Relaxed structures from a DFT study of AlMe3 adsorbed on α-cristobalite SiO2(101) with 4.9 Si-CH3 per nm²

They can include metastable forms and reference structures, such as a clean host or a free molecule. Learned potentials proposed many of the starting structures, and made any amorphous part.

A slab (AlC11H41O56Si32), relaxed in r2SCAN+rVV10 with the first 40 atoms held:
141
Lattice="12.8567 0 0 -2.0524 12.6918 0 0 0 30" pbc="T T F"
H 7.08 2.814 5
H 3.353 5.987 5
H -0.375 9.16 5
H 8.755 12.333 5
H 1.73 0.184 5.474
H 10.859 3.357 5.474
H 7.132 6.53 5.474
H 3.405 9.703 5.474
O 5.86 1.102 6.332
O 2.133 4.275 6.332
O 11.262 7.448 6.332
O 7.535 10.621 6.332
Si 6.589 2.542 6.355
Si 2.862 5.715 6.355
Si -0.866 8.888 6.355
Si 8.264 12.061 6.355
Si 2.254 0.294 6.843
O 9.267 0.518 6.773
Si 11.383 3.467 6.843
O 5.539 3.691 6.773
Si 7.656 6.64 6.843
O 1.812 6.864 6.773
Si 3.929 9.813 6.843
O 10.941 10.037 6.773
O 0 2.816 6.898
O 9.129 5.989 6.898
O 5.402 9.162 6.898
O 1.675 12.335 6.898
Si 5.232 0.017 7.345
O 2.383 1.84 7.29
Si 1.505 3.19 7.345
O 11.512 5.013 7.29
Si 10.634 6.363 7.345
O 7.785 8.186 7.29
Si 6.907 9.536 7.345
O 4.058 11.358 7.29
O 7.806 2.577 7.414
O 4.078 5.75 7.414
O 0.351 8.923 7.414
O 9.48 12.096 7.414
Si 9.104 1.721 7.842
Si 5.375 4.893 7.84
Si 1.648 8.065 7.842
Si 10.777 11.238 7.84
O 10.41 2.672 7.866
O 6.68 5.844 7.865
O 2.953 9.018 7.865
O -0.775 12.192 7.866
O 5.274 0.628 8.844
O 1.557 3.814 8.838
O 10.682 6.982 8.839
O 6.948 10.149 8.844
O 8.897 1.132 9.329
O 5.153 4.29 9.317
O 1.435 7.467 9.323
O 10.561 10.632 9.316
Si 4.747 0.347 10.344
O 0.271 2.098 10.325
Si 1.022 3.529 10.33
O 9.404 5.262 10.336
Si 10.145 6.696 10.334
Si 6.421 9.869 10.344
O 5.667 8.443 10.361
O 1.948 11.608 10.363
O 11.005 0.602 10.838
Si 9.536 1.278 10.803
O 3.707 1.502 10.779
O 7.276 3.757 10.795
Si 5.811 4.435 10.783
O -0.021 4.679 10.767
O 3.548 6.929 10.822
Si 2.083 7.606 10.795
O 9.109 7.854 10.765
O -0.175 10.1 10.811
Si -1.642 10.773 10.783
O 5.388 11.031 10.778
O 5.962 5.985 11.222
O 2.234 9.154 11.241
O -1.489 12.33 11.207
Si 12.509 0.976 11.311
O 9.684 2.823 11.261
Si 8.756 4.16 11.338
Si 5.038 7.317 11.346
Si 1.31 10.488 11.347
O 5.961 0.381 11.416
O 2.226 3.546 11.412
O 11.356 6.723 11.409
O 7.636 9.898 11.414
O 8.576 0.51 11.845
O 4.847 3.678 11.833
O 1.115 6.846 11.839
O 10.251 10.024 11.835
Si 3.548 2.707 11.859
Si -0.186 5.877 11.854
Si 8.951 9.049 11.859
Si 5.225 12.228 11.865
C 12.495 1.549 13.078
C 8.624 4.798 13.058
H 7.892 5.607 13.071
C 4.96 7.892 13.097
C 1.214 11.072 13.095
H 4.133 8.595 13.214
H 0.41 11.803 13.193
H 11.54 2.042 13.288
H 0.441 2.244 13.323
H 9.564 5.188 13.449
H 5.873 8.396 13.418
H 2.137 11.545 13.434
C 3.37 2.09 13.584
H 11.701 4.473 13.636
C -0.371 5.227 13.568
C 8.785 8.404 13.573
C 5.062 11.606 13.589
H 12.621 0.652 13.695
H 2.551 1.379 13.693
H 8.273 4.016 13.733
H 7.963 7.697 13.674
H 4.25 10.888 13.702
H 4.781 7.049 13.768
H 0.992 10.237 13.762
H 4.29 1.59 13.894
H 0.566 4.77 13.893
H 9.705 7.89 13.861
H 5.991 11.115 13.89
H 8.495 11.705 14.097
H 3.193 2.919 14.273
H -0.61 6.032 14.267
H 8.624 9.225 14.273
H 4.887 12.435 14.279
H 9.141 1.9 14.425
H 9.898 11.214 15.051
C 8.964 11.782 15.086
C 9.673 2.127 15.355
H 9.905 3.195 15.362
Al 11.237 0.974 15.579
H 8.298 11.265 15.786
H 8.958 1.957 16.169
H 0.853 1.013 16.338
H 0.195 2.65 16.293
C -0.039 1.611 16.541
H -0.194 1.582 17.626

A slab (AlC11H41O56Si32), relaxed in r2SCAN+rVV10 with the first 40 atoms held:
141
Lattice="12.8567 0 0 -2.0524 12.6918 0 0 0 30" pbc="T T F"
H 7.08 2.814 5
H 3.353 5.987 5
H -0.375 9.16 5
H 8.755 12.333 5
H 1.73 0.184 5.474
H 10.859 3.357 5.474
H 7.132 6.53 5.474
H 3.405 9.703 5.474
O 5.86 1.102 6.332
O 2.133 4.275 6.332
O 11.262 7.448 6.332
O 7.535 10.621 6.332
Si 6.589 2.542 6.355
Si 2.862 5.715 6.355
Si -0.866 8.888 6.355
Si 8.264 12.061 6.355
Si 2.254 0.294 6.843
O 9.267 0.518 6.773
Si 11.383 3.467 6.843
O 5.539 3.691 6.773
Si 7.656 6.64 6.843
O 1.812 6.864 6.773
Si 3.929 9.813 6.843
O 10.941 10.037 6.773
O 0 2.816 6.898
O 9.129 5.989 6.898
O 5.402 9.162 6.898
O 1.675 12.335 6.898
Si 5.232 0.017 7.345
O 2.383 1.84 7.29
Si 1.505 3.19 7.345
O 11.512 5.013 7.29
Si 10.634 6.363 7.345
O 7.785 8.186 7.29
Si 6.907 9.536 7.345
O 4.058 11.358 7.29
O 7.806 2.577 7.414
O 4.078 5.75 7.414
O 0.351 8.923 7.414
O 9.48 12.096 7.414
Si 9.103 1.721 7.842
Si 5.375 4.893 7.841
Si 1.648 8.065 7.842
Si 10.777 11.238 7.839
O 10.41 2.671 7.866
O 6.68 5.844 7.865
O 2.953 9.018 7.865
O -0.775 12.192 7.866
O 5.274 0.628 8.844
O 1.558 3.814 8.837
O 10.681 6.982 8.839
O 6.949 10.149 8.844
O 8.896 1.132 9.328
O 5.154 4.29 9.318
O 1.435 7.467 9.323
O 10.561 10.631 9.316
Si 4.748 0.348 10.344
O 0.271 2.1 10.326
Si 1.023 3.531 10.331
O 9.404 5.264 10.338
Si 10.146 6.697 10.335
Si 6.422 9.87 10.344
O 5.668 8.444 10.362
O 1.948 11.61 10.364
O 11.006 0.602 10.834
Si 9.537 1.278 10.802
O 3.708 1.504 10.779
O 7.277 3.757 10.797
Si 5.812 4.436 10.784
O -0.019 4.681 10.766
O 3.549 6.929 10.821
Si 2.085 7.607 10.794
O 9.111 7.856 10.767
O -0.174 10.101 10.81
Si -1.64 10.774 10.782
O 5.389 11.031 10.779
O 5.963 5.986 11.222
O 2.236 9.156 11.239
O -1.486 12.332 11.203
Si 12.509 0.976 11.309
O 9.686 2.824 11.26
Si 8.758 4.161 11.339
Si 5.039 7.318 11.346
Si 1.312 10.489 11.347
O 5.962 0.382 11.416
O 2.227 3.547 11.412
O 11.357 6.724 11.41
O 7.637 9.9 11.415
O 8.578 0.511 11.845
O 4.848 3.68 11.834
O 1.117 6.848 11.839
O 10.252 10.028 11.836
Si 3.549 2.708 11.859
Si -0.184 5.879 11.854
Si 8.953 9.052 11.86
Si 5.226 12.229 11.865
C 12.491 1.542 13.077
C 8.628 4.795 13.061
H 7.895 5.603 13.077
C 4.96 7.893 13.097
C 1.215 11.069 13.096
H 4.135 8.599 13.213
H 0.405 11.794 13.197
H 11.543 2.052 13.281
H 0.449 2.217 13.333
H 9.569 5.187 13.449
H 5.874 8.395 13.419
H 2.135 11.549 13.434
C 3.37 2.09 13.584
H 11.704 4.474 13.637
C -0.367 5.227 13.567
C 8.79 8.412 13.576
C 5.065 11.608 13.59
H 12.591 0.636 13.687
H 2.557 1.372 13.689
H 8.281 4.012 13.736
H 7.965 7.709 13.683
H 4.253 10.89 13.704
H 4.778 7.05 13.767
H 1.001 10.231 13.763
H 4.294 1.598 13.897
H 0.57 4.768 13.89
H 9.709 7.894 13.861
H 5.993 11.118 13.891
H 8.532 11.689 14.183
H 3.184 2.917 14.273
H -0.602 6.031 14.268
H 8.637 9.235 14.276
H 4.89 12.438 14.279
H 9.169 1.889 14.438
H 9.953 11.233 15.126
C 9.016 11.794 15.161
C 9.694 2.128 15.368
H 9.909 3.2 15.37
Al 11.276 1.002 15.601
H 8.365 11.289 15.884
H 8.979 1.951 16.18
H 0.906 1.101 16.307
H 0.213 2.724 16.256
C 0.006 1.683 16.523
H -0.125 1.665 17.61

A slab (AlC11H41O56Si32), relaxed in r2SCAN+rVV10 with the first 40 atoms held:
141
Lattice="12.8567 0 0 -2.0524 12.6918 0 0 0 30" pbc="T T F"
H 7.08 2.814 5
H 3.353 5.987 5
H -0.375 9.16 5
H 8.755 12.333 5
H 1.73 0.184 5.474
H 10.859 3.357 5.474
H 7.132 6.53 5.474
H 3.405 9.703 5.474
O 5.86 1.102 6.332
O 2.133 4.275 6.332
O 11.262 7.448 6.332
O 7.535 10.621 6.332
Si 6.589 2.542 6.355
Si 2.862 5.715 6.355
Si -0.866 8.888 6.355
Si 8.264 12.061 6.355
Si 2.254 0.294 6.843
O 9.267 0.518 6.773
Si 11.383 3.467 6.843
O 5.539 3.691 6.773
Si 7.656 6.64 6.843
O 1.812 6.864 6.773
Si 3.929 9.813 6.843
O 10.941 10.037 6.773
O 0 2.816 6.898
O 9.129 5.989 6.898
O 5.402 9.162 6.898
O 1.675 12.335 6.898
Si 5.232 0.017 7.345
O 2.383 1.84 7.29
Si 1.505 3.19 7.345
O 11.512 5.013 7.29
Si 10.634 6.363 7.345
O 7.785 8.186 7.29
Si 6.907 9.536 7.345
O 4.058 11.358 7.29
O 7.806 2.577 7.414
O 4.078 5.75 7.414
O 0.351 8.923 7.414
O 9.48 12.096 7.414
Si 5.373 4.894 7.834
Si 1.648 8.068 7.839
Si 10.776 11.235 7.835
Si 9.102 1.716 7.866
O 10.409 2.667 7.866
O 6.68 5.844 7.864
O 2.955 9.02 7.864
O -0.775 12.189 7.865
O 5.26 0.652 8.833
O 1.545 3.822 8.836
O 10.683 7.023 8.823
O 7.011 10.104 8.844
O 5.134 4.292 9.305
O 1.431 7.494 9.325
O 10.546 10.605 9.298
O 8.927 1.169 9.395
Si 1.006 3.598 10.341
O 9.377 5.355 10.307
Si 10.142 6.777 10.323
Si 4.76 0.469 10.354
O 0.223 2.186 10.374
Si 6.48 10.001 10.354
O 1.961 11.74 10.478
O 5.58 8.683 10.571
O 5.6 11.341 10.56
O -0.145 10.159 10.747
Si -1.621 10.81 10.74
O 3.769 1.665 10.775
O 7.245 3.839 10.793
Si 5.795 4.546 10.752
O -0.006 4.786 10.752
O 3.552 7.013 10.807
Si 2.087 7.687 10.786
O 9.116 7.944 10.768
Si 9.548 1.39 10.877
O 10.996 0.709 11.014
O 5.993 6.125 11.056
O -1.482 12.379 11.079
O 2.26 9.245 11.202
O 9.641 2.947 11.269
Si 8.714 4.286 11.328
O 6.025 0.542 11.368
Si 12.559 1.023 11.376
O 2.21 3.63 11.42
O 11.35 6.8 11.4
Si 5.024 7.391 11.38
O 7.691 10.022 11.424
Si 1.305 10.552 11.365
O 1.112 6.962 11.844
O 10.309 10.085 11.841
Si 5.229 12.313 11.794
Si 3.561 2.849 11.876
O 4.815 3.888 11.851
Si -0.179 5.974 11.851
Si 8.989 9.138 11.869
O 8.572 0.67 12.036
H 7.88 5.886 12.899
H 4.066 10.55 12.86
C 8.536 5.019 13.004
C -0.053 1.449 13.142
C 1.129 11.03 13.139
C 4.928 7.646 13.204
C 4.864 11.209 13.215
H 0.278 11.706 13.256
H 0.999 1.324 13.397
H -0.338 2.47 13.383
H 9.476 5.354 13.443
H 5.731 10.583 13.427
H 4.091 8.295 13.467
H 2.014 11.531 13.535
C 3.434 2.226 13.603
H 10.467 3.088 13.633
C -0.333 5.371 13.58
H 5.832 8.082 13.629
C 8.831 8.533 13.598
H 3.022 1.219 13.656
H 6.626 2.272 13.658
H 8.064 4.321 13.696
H 11.684 4.696 13.741
H 4.761 6.677 13.682
H 12.223 0.777 13.778
H 7.958 7.904 13.76
H 0.935 10.147 13.751
H 7.98 11.525 13.836
H 0.581 4.848 13.87
H 9.716 7.949 13.861
H 4.428 2.199 14.052
H 4.546 11.682 14.138
Al 8.844 1.087 14.181
H 2.807 2.882 14.211
H -0.451 6.222 14.255
H 8.771 9.383 14.28
C 6.987 1.68 14.508
C 10.079 2.586 14.516
H 6.22 0.933 14.72
C 7.58 12.049 14.712
H 10.936 2.252 15.106
H 9.558 3.344 15.109
H 6.914 11.353 15.226
H 7.003 2.362 15.366
H 8.429 12.232 15.38

A slab (AlC11H41O56Si32), relaxed in r2SCAN+rVV10 with the first 40 atoms held:
141
Lattice="12.8567 0 0 -2.0524 12.6918 0 0 0 30" pbc="T T F"
H 7.08 2.814 5
H 3.353 5.987 5
H -0.375 9.16 5
H 8.755 12.333 5
H 1.73 0.184 5.474
H 10.859 3.357 5.474
H 7.132 6.53 5.474
H 3.405 9.703 5.474
O 5.86 1.102 6.332
O 2.133 4.275 6.332
O 11.262 7.448 6.332
O 7.535 10.621 6.332
Si 6.589 2.542 6.355
Si 2.862 5.715 6.355
Si -0.866 8.888 6.355
Si 8.264 12.061 6.355
Si 2.254 0.294 6.843
O 9.267 0.518 6.773
Si 11.383 3.467 6.843
O 5.539 3.691 6.773
Si 7.656 6.64 6.843
O 1.812 6.864 6.773
Si 3.929 9.813 6.843
O 10.941 10.037 6.773
O 0 2.816 6.898
O 9.129 5.989 6.898
O 5.402 9.162 6.898
O 1.675 12.335 6.898
Si 5.232 0.017 7.345
O 2.383 1.84 7.29
Si 1.505 3.19 7.345
O 11.512 5.013 7.29
Si 10.634 6.363 7.345
O 7.785 8.186 7.29
Si 6.907 9.536 7.345
O 4.058 11.358 7.29
O 7.806 2.577 7.414
O 4.078 5.75 7.414
O 0.351 8.923 7.414
O 9.48 12.096 7.414
Si 9.103 1.719 7.843
Si 5.375 4.892 7.84
Si 1.649 8.067 7.842
Si 10.776 11.239 7.84
O 10.408 2.672 7.865
O 6.679 5.846 7.866
O 2.955 9.017 7.865
O -0.774 12.19 7.865
O 5.281 0.637 8.839
O 1.547 3.803 8.844
O 10.675 6.975 8.844
O 6.958 10.158 8.838
O 8.89 1.12 9.323
O 5.159 4.286 9.317
O 1.441 7.478 9.328
O 10.554 10.636 9.317
Si 4.744 0.349 10.333
Si 1.019 3.522 10.344
Si 10.149 6.693 10.344
O 5.674 8.444 10.332
Si 6.425 9.875 10.332
O 1.952 11.606 10.334
O 0.264 2.095 10.36
O 9.401 5.263 10.362
O 11.002 0.582 10.822
Si 9.538 1.26 10.794
O 3.707 1.506 10.766
O 7.279 3.754 10.812
Si 5.813 4.427 10.784
O -0.014 4.683 10.779
O 3.55 6.947 10.834
Si 2.082 7.623 10.801
O 9.11 7.849 10.78
O -0.178 10.103 10.792
Si -1.643 10.78 10.783
O 5.383 11.026 10.768
O 9.69 2.809 11.239
O 5.966 5.984 11.21
O -1.492 12.33 11.222
Si 12.493 0.971 11.345
Si 8.766 4.142 11.347
Si 5.053 7.32 11.314
O 2.23 9.168 11.262
Si 1.302 10.506 11.335
O 5.954 0.377 11.41
O 2.233 3.55 11.415
O 11.363 6.725 11.415
O 7.631 9.894 11.412
O 8.57 0.502 11.839
O 4.848 3.677 11.835
O 1.123 6.854 11.844
O 10.252 10.023 11.834
Si 3.549 2.701 11.86
Si -0.177 5.881 11.865
Si 8.952 9.054 11.859
Si 5.217 12.224 11.855
C 12.415 1.547 13.096
C 8.673 4.724 13.096
C 5.026 7.888 13.082
C 1.167 11.146 13.054
H 0.451 11.969 13.06
H 11.586 2.248 13.213
H 7.86 5.445 13.2
H 4.078 8.401 13.279
H 5.84 8.563 13.342
H 0.47 2.055 13.414
H 9.591 5.207 13.43
H 2.111 11.517 13.455
C 3.388 2.059 13.575
C -0.338 5.262 13.59
C 8.771 8.435 13.584
H 4.248 10.822 13.641
C 5.034 11.575 13.569
H 2.556 1.365 13.685
H 11.709 4.541 13.705
H 5.121 6.986 13.697
H 7.957 7.719 13.688
H 0.794 10.37 13.725
H 12.241 0.704 13.768
H 8.463 3.885 13.764
H 4.303 1.531 13.853
H 0.592 4.774 13.892
H 9.694 7.941 13.897
H 5.972 11.116 13.892
H 3.134 5.311 14.152
H 3.249 2.882 14.277
H -0.515 6.092 14.278
H 8.586 9.263 14.273
H 4.8 12.38 14.268
H 1.646 8.188 14.354
H 4.535 4.888 15.141
C 3.585 5.43 15.145
C 2.126 8.416 15.311
H 2.307 9.493 15.352
Al 3.732 7.334 15.584
H 2.922 4.913 15.849
H 1.385 8.192 16.087
H 5.462 9.107 16.264
H 6.195 7.503 16.36
C 5.274 8.065 16.541
H 5.112 8.059 17.624
